Relaxed surfaces of MnSc2S4 (Fd-3m)

Miller indices refer to the conventional cell with roughly a = 10.6 Å. A slab's termination, or an adsorbate's site, needn't be the most stable one. Unless it was free, the lattice is the bulk crystal's, which may come from another functional.

A (100) slab (4 Mn, 16 S and 8 Sc atoms, net moment 0.3 μB), relaxed in r2SCAN with the first 14 atoms held:
28
Lattice="7.4988 0 0 0 7.4988 0 0 0 24.2491" pbc="T T F"
Mn 5.624 3.749 10.101
Sc 0 0 11.427
Sc 3.749 0 11.427
S 1.875 1.776 11.357
S 1.875 5.723 11.357
S 5.624 1.776 11.497
S 5.624 5.723 11.497
Mn 1.875 3.749 12.752
S 3.848 0 14.008
S 7.4 0 14.008
Sc 5.624 1.875 14.078
S 3.848 3.749 14.148
S 7.4 3.749 14.148
Sc 5.624 5.624 14.078
S 0.085 3.749 8.63
S 3.664 3.749 8.63
S 0.3 0 8.672
S 3.45 0 8.672
Sc 1.875 2.049 8.946
Sc 1.875 5.45 8.946
Mn 5.624 0 9.153
Mn 1.875 0 15.684
S 5.624 2.02 16.568
Sc 0.007 3.749 16.615
Sc 3.742 3.749 16.615
S 5.624 5.479 16.568
S 1.875 2.043 16.878
S 1.875 5.456 16.878
